Relaxed structures from a DFT study of interstitial H near the interface of Si3N4 on the polar faces of GaN

They can include metastable forms and reference structures, such as a clean host or a free molecule. Learned potentials proposed many of the starting structures, and made any amorphous part.

A periodic cell (Ga75H22N146Si50, charge -1), relaxed in HSE06:
293
Lattice="11.4786 0 0 -0.4415 11.4701 0 -0.2932 -0.2245 23.9293" pbc="T T T"
H 7.354 10.231 0.044
N 10.17 1.215 0.451
N 0.044 6.622 0.531
N 9.202 4.395 0.678
N 4.308 11.111 0.725
N 7.015 1.955 0.812
N 3.861 2.681 0.773
N 0.777 3.55 0.82
N 6.163 4.974 0.784
N 2.187 8.854 0.842
N 10.554 9.629 0.797
N 1.694 0.423 0.865
N 3.083 5.766 0.89
N 8.327 7.354 0.945
N 5.3 8.066 0.998
N 7.443 10.39 1.034
Ga 8.758 2.493 1.244
Ga 1.802 7.021 1.349
Ga 10.153 7.83 1.349
Ga 9.25 10.968 1.333
Ga 6.537 0.254 1.416
Ga 3.391 0.9 1.43
Ga 0.412 1.673 1.351
Ga 5.699 3.158 1.382
Ga 2.609 4.056 1.421
Ga 10.972 4.866 1.398
Ga 4.777 6.246 1.442
Ga 0.857 10.173 1.395
Ga 7.874 5.558 1.46
Ga 3.941 9.357 1.482
Ga 7.035 8.608 1.603
N 0.365 1.739 3.334
N 8.812 2.502 3.269
N 10.984 4.829 3.326
N 1.707 7.086 3.345
N 10.123 7.843 3.318
N 9.236 10.936 3.313
N 6.545 0.188 3.386
N 3.489 0.946 3.391
N 5.664 3.254 3.355
N 2.586 3.989 3.381
N 7.894 5.546 3.386
N 4.829 6.306 3.409
N 3.923 9.371 3.41
N 0.826 10.118 3.369
N 7.026 8.611 3.503
Ga 7.023 1.99 3.938
Ga 1.697 0.45 3.973
Ga 10.105 1.237 3.993
Ga 3.914 2.73 4.015
Ga 0.82 3.506 3.981
Ga 9.229 4.263 3.976
Ga 6.12 5.018 4.018
Ga 3.033 5.794 3.966
Ga -0.035 6.597 4.009
Ga 8.372 7.328 4.027
Ga 2.138 8.858 4.014
Ga 10.544 9.643 3.981
Ga 7.469 10.432 4.013
Ga 4.357 11.16 4.049
Ga 5.239 8.083 4.056
N 7.016 1.987 5.92
N 0.82 3.511 5.943
N 9.227 4.274 5.931
N 3.028 5.802 5.939
N 10.537 9.647 5.941
N 1.698 0.458 5.953
N 10.102 1.225 5.958
N 3.911 2.743 5.97
N 6.127 5.029 5.961
N -0.056 6.582 5.959
N 8.356 7.343 5.968
N 5.234 8.097 5.993
N 2.14 8.875 5.965
N 7.463 10.42 5.965
N 4.353 11.163 5.995
Ga 6.567 0.213 6.598
Ga 3.455 0.967 6.615
Ga 0.39 1.733 6.615
Ga 8.77 2.493 6.58
Ga 5.683 3.241 6.585
Ga 2.586 4.023 6.591
Ga 10.991 4.788 6.585
Ga 7.895 5.551 6.562
Ga 4.791 6.298 6.589
Ga 1.722 7.085 6.586
Ga 10.115 7.877 6.603
Ga 7.013 8.627 6.574
Ga 3.902 9.375 6.608
Ga 0.819 10.152 6.614
Ga 9.225 10.913 6.612
N 8.763 2.502 8.535
N 5.672 3.24 8.537
N 10.998 4.796 8.537
N 7.886 5.569 8.498
N 4.793 6.293 8.539
N 1.722 7.094 8.529
N 7.002 8.635 8.519
N 3.895 9.365 8.547
N 6.552 0.202 8.56
N 3.451 0.971 8.571
N 0.393 1.733 8.588
N 2.582 4.022 8.551
N 10.115 7.909 8.552
N 0.82 10.152 8.585
N 9.218 10.913 8.573
Ga 9.211 4.306 9.126
Ga -0.048 6.606 9.137
Ga 8.338 7.36 9.116
Ga 5.237 8.089 9.132
Ga 10.091 1.233 9.192
Ga 6.997 1.985 9.19
Ga 3.902 2.755 9.212
Ga 0.838 3.519 9.235
Ga 6.133 5.021 9.151
Ga 3.017 5.805 9.19
Ga 2.138 8.865 9.22
Ga 7.445 10.406 9.193
Ga 4.324 11.148 9.179
Ga 1.71 0.445 9.275
Ga 10.552 9.685 9.286
N 9.202 4.352 11.048
N 8.344 7.386 11.029
N 10.064 1.25 11.131
N 6.144 4.991 11.1
N 3.004 5.813 11.133
N -0.057 6.643 11.055
N 5.245 8.059 11.065
N 4.281 11.101 11.114
N 1.714 0.431 11.247
N 6.995 1.974 11.156
N 3.898 2.764 11.165
N 0.828 3.535 11.228
N 2.146 8.843 11.177
N 7.425 10.409 11.163
N 10.554 9.751 11.317
Ga 6.471 0.174 11.734
Ga 8.778 2.575 11.695
Ga 10.963 4.877 11.653
Ga 7.872 5.634 11.716
Ga 4.799 6.263 11.688
Ga 10.089 7.904 11.73
Ga 6.998 8.595 11.698
Ga 0.355 1.716 11.84
Ga 5.665 3.226 11.779
Ga 1.676 7.062 11.818
Ga 3.931 9.29 11.751
Ga 3.482 0.969 11.863
Ga 2.604 4.062 11.911
Ga 9.126 11.01 11.872
Ga 0.931 10.114 12.017
H 3.672 1.111 13.439
H 0.226 1.517 13.384
N 8.97 2.962 13.54
N 6.094 0.052 13.567
N 10.801 5.215 13.583
N 8.088 5.785 13.629
N 5.013 6.114 13.574
N 9.987 7.828 13.622
N 6.979 8.283 13.579
N 1.393 7.152 13.736
N 4.057 8.691 13.736
N 2.933 4.302 13.782
N 9.028 0.004 13.938
N 5.57 3.154 13.874
H -0.014 4.552 14.009
N 1.574 9.831 13.968
H 6.537 3.42 14.09
Si 9.161 4.585 14.074
H 4.267 9.619 14.13
Si 8.393 7.433 14.154
Si 5.493 7.617 14.185
Si 4.534 4.675 14.337
Si -0.226 6.855 14.263
H 0.457 2.663 14.463
Si 2.383 8.351 14.489
H 9.322 10.978 14.489
Si 5.626 1.37 14.629
Si 6.952 11.201 14.636
Si 8.864 1.726 14.705
N 0.556 3.413 15.147
N 7.287 1.406 15.275
Si 2.174 3.933 15.264
Si 0.932 10.62 15.277
N 1.558 0.826 15.529
N 9.205 4.33 15.736
N 10.707 10.668 15.683
N 3.383 2.787 15.835
N 10.125 1.846 15.898
N 5.694 7.654 15.887
N 8.456 7.897 15.851
N 6.557 10.195 15.919
N 4.682 0.526 15.958
N 4.669 4.902 16.049
N -0.41 6.81 16.005
Si 10.618 3.472 16.168
N 2.804 8.042 16.172
Si -0.068 0.824 16.29
Si 3.046 1.235 16.312
H 9.039 5.111 16.355
N 1.918 5.272 16.393
Si 7.014 8.622 16.439
H 6.551 2.271 16.92
Si 9.792 7.619 16.894
Si 4.385 7.944 16.889
N 1.313 10.042 16.917
Si 4.562 3.413 16.952
Si 5.283 10.909 17.004
Si 0.462 5.77 17.148
Si 3.42 5.442 17.167
Si -0.344 10.22 17.311
N 4.256 9.577 17.506
N 5.839 2.544 17.602
N 11.052 4.239 17.603
Si 2.537 9.178 17.628
H 6.802 6.057 17.802
N 2.57 1.473 17.935
N 10.308 8.936 17.936
N -0.119 0.344 18
N 6.989 0.193 18.11
N 9.382 6.467 18.078
N 4.058 6.714 18.092
N 7.022 8.799 18.143
N 3.52 4.057 18.183
H 2.113 0.697 18.389
N 0.576 6.763 18.575
H 8.741 2.14 18.675
Si 7.901 6.037 18.78
Si 7.381 10.393 18.908
Si 5.999 1.392 18.984
Si 2.629 2.835 18.95
Si 10.049 3.909 19.046
N 9.649 2.227 19.119
N 8.349 4.468 19.322
Si 10.381 0.705 19.41
Si 10.538 6.546 19.371
N 2.12 8.827 19.353
N 4.862 0.284 19.473
N 9.015 10.704 19.484
Si 10.101 9.321 19.642
Si 6.428 8.21 19.732
Si 4.258 6.157 19.777
N 1.17 3.023 19.913
Si 1.59 7.241 19.916
N 10.897 5.01 20.07
N 5.431 4.893 20.17
N 2.53 5.813 20.237
N 7.452 6.901 20.215
N 3.583 2.518 20.316
N 6.381 2.522 20.293
N 4.862 7.737 20.334
N 9.865 7.798 20.327
N 6.726 9.764 20.317
Si 7.104 4.079 20.411
N 2.185 0.303 20.48
Si 3.829 0.845 20.589
Si 1.07 4.639 20.599
N -0.02 9.884 20.587
Si 1.719 10.054 20.584
Si 4.902 3.373 20.766
Si 1.151 1.581 21.026
N 10.997 0.916 21.138
H -0.378 10.703 21.095
N 0.685 7.333 21.527
Si 8.643 7.361 21.457
H 0.158 8.206 21.485
Si 4.339 8.652 21.694
N 2.978 9.767 21.816
Si 7.172 9.995 21.911
N 8.323 0.203 22.209
N 7.386 4.281 22.16
N 4.166 0.908 22.317
N 0.75 4.803 22.313
N 4.605 3.607 22.449
N 9.536 6.012 22.353
N 8.12 8.661 22.391
H 7.544 0.783 22.538
Si 9.786 1.207 22.497
N 1.689 2.275 22.518
N 10.117 2.993 22.522
N 5.423 9.841 22.485
H 5.562 6.095 22.58
Si -0.183 6.217 22.623
H 3.955 7.566 22.628
Si 8.984 4.375 22.822
Si 4.03 10.82 22.875
Si 3.471 2.366 22.955
Si 0.383 3.312 23.023
Si 5.838 4.7 22.96
H 10.192 9.394 23.708
H 1.947 8.66 23.751
H 7.972 7.331 23.867
H 5.047 7.873 23.912

A periodic cell (Ga150H43N292Si100, net moment 1 μB), relaxed in HSE06:
585
Lattice="11.0371 11.4701 0 -11.9201 11.4701 0 -0.2932 -0.2245 23.9293" pbc="T T T"
H 7.257 10.244 0.02
H -4.249 10.271 0.021
N -1.753 12.683 0.438
N 9.716 12.664 0.483
N -0.4 18.081 0.543
N -2.329 4.352 0.711
N 4.297 11.04 0.731
N -2.725 15.863 0.684
N -0.056 6.506 0.762
N -0.956 9.584 0.826
N -7.167 11.082 0.772
N -4.923 13.426 0.82
N 6.542 13.397 0.818
N -8.078 14.182 0.838
N 3.402 14.151 0.823
N 0.332 15.013 0.826
N -5.782 16.439 0.78
N 5.686 16.426 0.76
N 1.728 20.309 0.841
N -1.38 21.083 0.8
N 0.741 3.507 0.897
N 3.028 5.748 0.913
N 5.257 8.044 0.901
N -6.218 8.064 0.901
N 2.132 8.8 0.871
N -10.231 11.878 0.868
N 1.235 11.862 0.862
N 2.618 17.225 0.886
N -3.612 18.807 0.931
N -3.188 7.331 0.965
N -4.064 10.384 1.006
N 7.412 10.365 1.008
Ga -2.245 10.94 1.313
Ga 9.224 10.94 1.335
Ga 8.284 13.933 1.267
Ga -3.174 13.951 1.251
Ga 0.398 1.636 1.398
Ga 4.729 6.235 1.432
Ga 1.734 6.987 1.421
Ga -1.363 7.798 1.435
Ga 0.829 10.135 1.398
Ga 6.074 11.699 1.435
Ga 2.932 12.331 1.43
Ga -8.541 12.364 1.448
Ga -0.034 13.125 1.357
Ga -6.23 14.627 1.42
Ga 5.249 14.616 1.404
Ga -0.954 16.323 1.414
Ga 4.315 17.713 1.415
Ga 1.348 18.482 1.374
Ga -1.781 19.289 1.356
Ga 0.402 21.63 1.402
Ga 2.562 4.053 1.492
Ga -0.571 4.792 1.504
Ga -3.642 5.532 1.478
Ga -7.56 9.331 1.49
Ga 3.882 9.295 1.464
Ga -5.384 11.728 1.452
Ga 2.151 15.526 1.459
Ga -4.065 17.013 1.469
Ga -4.484 8.598 1.569
Ga 6.988 8.583 1.568
N -2.264 10.923 3.301
N 9.211 10.911 3.311
N -0.089 13.197 3.335
N 8.344 13.946 3.289
N -3.122 13.963 3.271
N -0.95 16.287 3.335
N -1.816 19.297 3.318
N 0.35 1.707 3.371
N 2.56 3.973 3.435
N -0.532 4.779 3.417
N -3.612 5.526 3.402
N 4.807 6.293 3.399
N 1.68 7.056 3.408
N -1.39 7.827 3.382
N 3.899 9.339 3.398
N -7.571 9.353 3.412
N 0.804 10.102 3.381
N 6.082 11.636 3.393
N -5.387 11.653 3.405
N -8.445 12.403 3.406
N 3.033 12.394 3.388
N -6.269 14.716 3.379
N 5.208 14.711 3.367
N 2.129 15.451 3.403
N -4.044 17.002 3.387
N 4.373 17.772 3.388
N 1.25 18.544 3.357
N 0.371 21.572 3.374
N -4.483 8.599 3.475
N 6.996 8.587 3.47
Ga 0.797 3.474 4.034
Ga -2.29 4.234 4.019
Ga 3.017 5.779 4.003
Ga -0.067 6.566 4.049
Ga -3.146 7.315 4.043
Ga 2.113 8.838 4.027
Ga -0.956 9.633 3.996
Ga -4.025 10.414 4.011
Ga 7.446 10.404 4.008
Ga 4.334 11.128 4.045
Ga -10.234 11.898 3.997
Ga 1.238 11.901 3.974
Ga -1.83 12.691 3.989
Ga 9.641 12.681 4.007
Ga 6.559 13.437 3.953
Ga -4.907 13.453 3.96
Ga -8.02 14.185 4.041
Ga 3.457 14.179 4.018
Ga 0.362 14.962 3.993
Ga -2.706 15.723 3.984
Ga -5.819 16.484 4.028
Ga 5.652 16.479 4.026
Ga 2.583 17.257 3.976
Ga -0.493 18.055 4.018
Ga -3.571 18.787 4.023
Ga 1.682 20.315 4.025
Ga -1.392 21.097 3.983
Ga -6.255 8.07 4.061
Ga 5.216 8.065 4.056
Ga -7.134 11.145 4.058
N -4.914 13.448 5.935
N 6.558 13.44 5.93
N 0.365 14.972 5.95
N -2.706 15.736 5.937
N 2.578 17.263 5.944
N -1.393 21.103 5.943
N 0.809 3.49 5.986
N -2.277 4.257 5.965
N 3.022 5.786 5.968
N -0.074 6.564 5.995
N -3.148 7.331 5.981
N -6.257 8.086 5.996
N 5.222 8.081 5.993
N 2.126 8.861 5.979
N -0.958 9.639 5.954
N -4.029 10.405 5.965
N 7.449 10.398 5.961
N -7.136 11.149 6.004
N 4.338 11.143 5.992
N -10.23 11.912 5.972
N 1.243 11.918 5.954
N -1.831 12.685 5.956
N 9.647 12.677 5.971
N -8.017 14.198 5.992
N 3.457 14.199 5.97
N -5.805 16.491 5.971
N 5.666 16.49 5.968
N -0.509 18.042 5.964
N -3.579 18.802 5.964
N 1.689 20.333 5.974
Ga 0.378 1.712 6.634
Ga 2.577 4.007 6.616
Ga -0.505 4.77 6.606
Ga -3.605 5.54 6.577
Ga 4.782 6.287 6.606
Ga 1.709 7.07 6.598
Ga -1.383 7.867 6.608
Ga -4.482 8.618 6.584
Ga 6.998 8.611 6.576
Ga -7.586 9.362 6.616
Ga 3.891 9.357 6.609
Ga -10.67 10.137 6.623
Ga 0.806 10.142 6.615
Ga -2.269 10.905 6.614
Ga 9.211 10.895 6.612
Ga -5.362 11.671 6.603
Ga 6.111 11.664 6.593
Ga -8.473 12.422 6.631
Ga 3.001 12.423 6.609
Ga -0.064 13.192 6.614
Ga 8.312 13.944 6.593
Ga -3.159 13.954 6.586
Ga -6.246 14.703 6.6
Ga 5.226 14.7 6.587
Ga 2.134 15.482 6.591
Ga -0.941 16.249 6.589
Ga -4.038 17.012 6.57
Ga 4.337 17.76 6.599
Ga 1.27 18.544 6.591
Ga -1.819 19.335 6.604
N -2.723 2.49 8.544
N -3.604 5.562 8.512
N -6.693 6.287 8.547
N 1.717 7.08 8.542
N -4.486 8.629 8.529
N 6.993 8.62 8.522
N 3.894 9.35 8.55
N -3.166 13.967 8.541
N 5.222 14.704 8.539
N -0.931 16.26 8.542
N -4.044 17.032 8.51
N 1.274 18.555 8.534
N 0.389 1.718 8.606
N 2.579 4.012 8.575
N -0.488 4.782 8.558
N 4.788 6.283 8.555
N -1.375 7.901 8.558
N -7.587 9.355 8.558
N -10.663 10.141 8.595
N 0.814 10.147 8.588
N -2.271 10.911 8.575
N 9.212 10.901 8.573
N -5.375 11.666 8.568
N 6.105 11.659 8.557
N -8.473 12.431 8.588
N 3.003 12.434 8.565
N -0.058 13.199 8.588
N -6.254 14.705 8.554
N 2.134 15.487 8.551
N -1.814 19.368 8.554
Ga -2.278 4.296 9.128
Ga -0.057 6.597 9.135
Ga -3.149 7.354 9.122
Ga -6.246 8.08 9.143
Ga 5.234 8.075 9.143
Ga -2.716 15.769 9.128
Ga -0.495 18.069 9.137
Ga -3.588 18.822 9.123
Ga -1.394 1.221 9.191
Ga 0.834 3.506 9.245
Ga -5.356 5.015 9.155
Ga 3.015 5.795 9.206
Ga -9.345 8.854 9.222
Ga 2.132 8.856 9.206
Ga -4.04 10.399 9.194
Ga 7.44 10.39 9.183
Ga -7.159 11.138 9.186
Ga 4.315 11.139 9.161
Ga -1.837 12.7 9.19
Ga -4.929 13.449 9.197
Ga 6.547 13.446 9.179
Ga -8.02 14.214 9.226
Ga 3.453 14.218 9.205
Ga 0.391 14.984 9.231
Ga -5.795 16.485 9.169
Ga 2.57 17.268 9.195
Ga -0.938 9.679 9.273
Ga -10.213 11.905 9.286
Ga 1.262 11.915 9.264
Ga -1.374 21.144 9.282
N -3.136 7.382 11.037
N -3.578 18.853 11.041
N -1.413 1.244 11.129
N -2.28 4.345 11.052
N -5.337 4.989 11.107
N -0.06 6.639 11.056
N 5.247 8.042 11.084
N -6.229 8.05 11.081
N -7.197 11.093 11.125
N 4.277 11.097 11.096
N -1.861 12.723 11.13
N 6.552 13.439 11.146
N -2.722 15.817 11.053
N -5.783 16.459 11.127
N 2.566 17.28 11.141
N -0.499 18.111 11.058
N 0.833 3.527 11.245
N 3.01 5.805 11.156
N -9.331 8.835 11.181
N 2.148 8.838 11.161
N -4.054 10.402 11.168
N 7.429 10.393 11.155
N 1.273 11.912 11.241
N -4.93 13.44 11.17
N -8.019 14.226 11.184
N 3.454 14.233 11.161
N 0.387 15.008 11.228
N -0.931 9.749 11.304
N -10.2 11.896 11.265
N -1.363 21.214 11.315
Ga -0.515 4.869 11.642
Ga -0.959 16.345 11.647
Ga -2.702 2.567 11.683
Ga -3.607 5.628 11.71
Ga -6.679 6.257 11.704
Ga 4.797 6.252 11.731
Ga -1.389 7.903 11.723
Ga -4.478 8.591 11.708
Ga 6.995 8.589 11.71
Ga 3.933 9.289 11.724
Ga -5.446 11.635 11.732
Ga 6.034 11.634 11.687
Ga -3.147 14.043 11.7
Ga -4.047 17.098 11.713
Ga -1.828 19.37 11.729
Ga 0.353 1.709 11.843
Ga 1.675 7.061 11.798
Ga -7.546 9.281 11.75
Ga 3.046 12.438 11.842
Ga -0.09 13.194 11.833
Ga -6.255 14.694 11.794
Ga 5.223 14.694 11.76
Ga 1.236 18.526 11.818
Ga 2.611 4.052 11.924
Ga -2.353 11.012 11.856
Ga 9.132 11.002 11.851
Ga -8.431 12.432 11.872
Ga 2.164 15.53 11.911
Ga -10.547 10.106 12.008
Ga 0.922 10.119 11.96
H 0.211 1.503 13.387
H 3.307 12.595 13.426
H -0.244 13.013 13.376
N -2.51 2.956 13.532
N 5.669 11.495 13.52
H -8.187 12.592 13.457
N -0.671 5.208 13.575
N -3.385 5.782 13.626
N -6.453 6.109 13.598
N 5.004 6.105 13.644
N -1.479 7.827 13.621
N -4.485 8.286 13.6
N 6.975 8.282 13.611
N -5.816 11.509 13.57
N -2.984 14.443 13.551
N -1.128 16.688 13.578
N -3.842 17.257 13.628
N -1.927 19.298 13.627
N 1.4 7.167 13.721
N -7.411 8.683 13.745
N 4.061 8.702 13.731
N 0.959 18.615 13.742
N 2.961 4.268 13.806
N 2.505 15.774 13.786
N 1.549 9.87 13.892
N -2.902 11.5 13.937
N 8.603 11.475 13.909
N -6.346 14.623 13.919
N 5.136 14.617 13.857
H -0.008 4.542 13.996
N -9.897 9.824 13.964
H -0.464 16.025 14.005
Si -2.314 4.579 14.059
H -7.207 9.618 14.126
H 4.279 9.641 14.095
H -5.373 14.874 14.125
H 6.104 14.877 14.075
Si -2.766 16.062 14.074
Si -3.517 18.89 14.148
Si -0.214 6.845 14.242
Si -3.069 7.421 14.151
Si -5.973 7.614 14.196
Si 5.489 7.617 14.212
Si -0.66 18.32 14.262
H 0.44 2.643 14.435
Si 2.366 8.4 14.425
Si -7.376 16.126 14.407
Si 4.108 16.132 14.35
H -2.159 11.011 14.489
H 9.333 10.979 14.465
Si 5.178 12.831 14.546
H 0.008 14.167 14.457
Si 1.952 19.817 14.485
Si -4.515 11.204 14.632
Si 6.975 11.198 14.57
Si -6.308 12.828 14.614
Si -3.086 13.211 14.714
Si 8.415 13.19 14.689
N 0.546 3.384 15.131
N 0.106 14.914 15.145
Si 0.86 10.69 15.153
N 6.831 12.854 15.246
Si 2.167 3.889 15.252
Si -10.551 10.612 15.263
N -4.657 12.867 15.308
Si 1.732 15.416 15.259
N 1.058 12.36 15.44
N -10.37 12.29 15.52
N -0.826 10.699 15.64
N -2.277 4.317 15.722
N -2.716 15.831 15.742
N -1.216 22.126 15.684
N 2.924 14.25 15.827
N -1.372 1.821 15.892
N -5.765 7.661 15.906
N 5.69 7.657 15.949
N -2.987 7.862 15.863
N -4.873 10.189 15.933
N 6.619 10.198 15.879
N -7.249 11.958 15.935
N 4.234 11.989 15.863
N -1.827 13.348 15.909
N -8.553 14.236 15.885
N -3.445 19.325 15.854
N -0.387 6.773 15.985
N -0.826 18.268 16.012
Si -0.875 3.441 16.144
N 2.784 8.15 16.122
N 4.262 16.33 16.078
N -8.651 8.057 16.173
Si 2.57 12.688 16.234
Si -1.307 14.968 16.165
N -7.254 16.346 16.172
Si -0.076 0.815 16.282
H -2.439 5.103 16.334
N 1.922 5.25 16.344
Si -0.545 12.322 16.266
Si -8.886 12.665 16.318
H -2.867 16.626 16.346
Si -4.419 8.599 16.44
Si 7.064 8.626 16.421
N 1.513 16.749 16.398
N 1.298 10.166 16.765
Si -1.634 7.589 16.89
Si -7.079 7.94 16.904
Si 4.332 8.01 16.851
N -10.155 10.049 16.906
Si -6.185 10.877 16.93
Si 5.346 10.953 16.858
Si -2.1 19.07 16.9
H 5.998 13.585 17.033
Si 4.092 14.838 16.962
Si 0.457 5.691 17.096
H -5.552 13.573 17.072
Si -7.44 14.836 17.062
Si 3.358 5.389 17.221
Si 3.007 16.886 17.201
Si 0.059 17.237 17.153
Si -0.343 10.233 17.25
Si -0.772 21.689 17.307
Si 2.571 9.402 17.43
N 4.301 9.67 17.417
N -7.206 9.587 17.535
N -0.431 4.185 17.589
Si -8.942 9.172 17.607
N -0.846 15.697 17.613
N 5.257 13.859 17.681
H -4.573 6.185 17.806
N -6.265 13.848 17.753
N -1.062 8.901 17.917
N 2.148 12.844 17.885
H -5.093 17.558 17.867
N -1.578 20.394 17.935
N -0.106 0.344 18.001
N -0.574 11.803 17.976
N -9.326 12.857 17.962
N -1.967 6.455 18.112
N 7.207 8.868 18.114
N 6.467 11.663 18.123
N -2.5 17.914 18.092
N 3.635 18.183 18.102
N 3.762 6.808 18.168
N -4.359 8.785 18.151
N -5.037 11.61 18.181
N 3.062 15.488 18.19
N 3.404 4.042 18.266
H 1.591 12.113 18.298
H -9.861 12.101 18.362
N 0.764 6.609 18.552
H -3.102 13.598 18.584
N 0.183 18.224 18.587
Si -3.475 6.043 18.777
Si 7.464 10.467 18.833
Si -3.958 17.464 18.809
Si -4.069 10.368 18.877
H 8.211 13.549 18.878
Si 2.248 14.206 18.921
Si 2.553 2.753 19.003
Si -1.52 3.882 18.985
N -1.852 2.2 19.128
N 2.186 8.998 19.084
Si 5.49 12.8 19.111
N -2.247 13.67 19.129
Si -1.831 15.356 19.06
N -3.21 4.417 19.215
Si 2.214 7.282 19.178
Si -5.984 12.751 19.153
N -9.335 8.843 19.339
N -3.547 15.895 19.347
Si -1.053 0.719 19.441
Si -0.778 6.51 19.406
Si -1.523 12.142 19.421
Si -1.326 17.989 19.376
N -2.445 10.64 19.479
N 9.06 10.708 19.481
Si -1.283 9.265 19.631
Si -1.759 20.782 19.637
Si -4.928 8.133 19.725
Si 6.71 8.251 19.672
Si 3.856 17.76 19.822
N 4.595 11.441 19.888
Si 1.184 18.736 19.94
N 1.084 2.877 19.951
Si 4.536 6.451 19.96
N -6.933 11.461 19.953
N 0.883 14.5 19.96
N -0.751 4.943 20.081
N 5.106 8.064 20.13
N 3.403 13.758 20.085
N -0.966 16.451 20.077
N -3.893 6.889 20.238
N -8.222 13.856 20.21
N -6.432 16.438 20.174
N 4.985 16.388 20.175
N -4.359 18.369 20.238
N -6.538 7.929 20.27
N -4.819 9.774 20.309
N 6.759 9.876 20.282
N 5.972 13.974 20.337
N 2.145 17.334 20.268
N -1.979 19.257 20.319
Si -4.385 4.087 20.402
N -1.438 7.748 20.361
N -5.574 13.989 20.354
N 2.926 6.49 20.507
N 0.061 9.88 20.515
Si 1.78 10.042 20.475
N -9.755 11.774 20.54
N 1.735 11.785 20.459
Si -4.785 15.507 20.453
Si -9.713 10.056 20.59
Si 0.712 16.126 20.612
N -0.42 21.349 20.597
Si 0.805 4.502 20.674
Si 4.89 9.822 20.722
Si 4.463 14.835 20.745
Si -7.061 14.902 20.744
Si -6.661 9.757 20.804
Si 3.366 12.188 20.761
Si -8.14 12.258 20.808
Si 0.725 13.053 21.034
Si 1.111 1.542 21.107
H -0.286 10.664 21.075
N -0.896 12.392 21.128
H -0.792 22.15 21.125
N -0.492 0.875 21.203
H 2.538 6.621 21.44
Si -2.701 7.372 21.492
N 3.223 9.89 21.535
Si -3.175 18.856 21.479
H -0.259 19.685 21.512
N 0.282 18.823 21.558
N -8.291 9.877 21.672
Si -4.174 10.104 21.905
Si 7.312 10.126 21.913
H 0.211 8.324 21.972
N -3.526 11.768 22.121
N -4.122 4.297 22.151
N 7.931 11.765 22.183
N -4.535 15.763 22.181
N 0.685 7.486 22.272
N -3.222 8.768 22.291
N 8.231 8.759 22.308
N 0.356 16.285 22.32
N 0.612 4.804 22.399
N -5.909 10.174 22.395
N 5.574 10.155 22.353
N 3.652 12.382 22.442
N -7.396 15.146 22.416
N 4.081 15.083 22.402
N -2.35 17.493 22.361
Si -1.673 1.232 22.548
N -1.987 6.023 22.463
H -4.327 12.303 22.468
H 7.124 12.296 22.523
N -7.823 12.427 22.482
Si -2.085 12.718 22.498
N 1.254 13.75 22.524
N -1.777 14.494 22.517
N 1.669 2.31 22.558
N -1.39 2.986 22.565
H -6.006 6.1 22.572
H 5.547 6.117 22.584
Si -0.581 17.691 22.649
Si -2.925 15.858 22.843
Si -2.529 4.377 22.862
Si -0.24 6.265 22.875
Si 4.073 10.794 22.905
Si 5.348 16.174 22.935
Si -7.395 10.841 22.952
Si 3.003 13.845 23.03
Si -8.495 13.894 23.042
Si -0.039 14.803 23.034
Si -6.107 16.179 22.969
Si 0.337 3.316 23.109
H -1.299 9.297 23.737
H -1.744 20.851 23.711
H -6.468 7.889 23.812
H 5.009 7.86 23.813
H 1.747 8.442 23.777
H 1.489 20.087 23.75
H -3.487 7.225 23.881
H -3.957 18.73 23.852
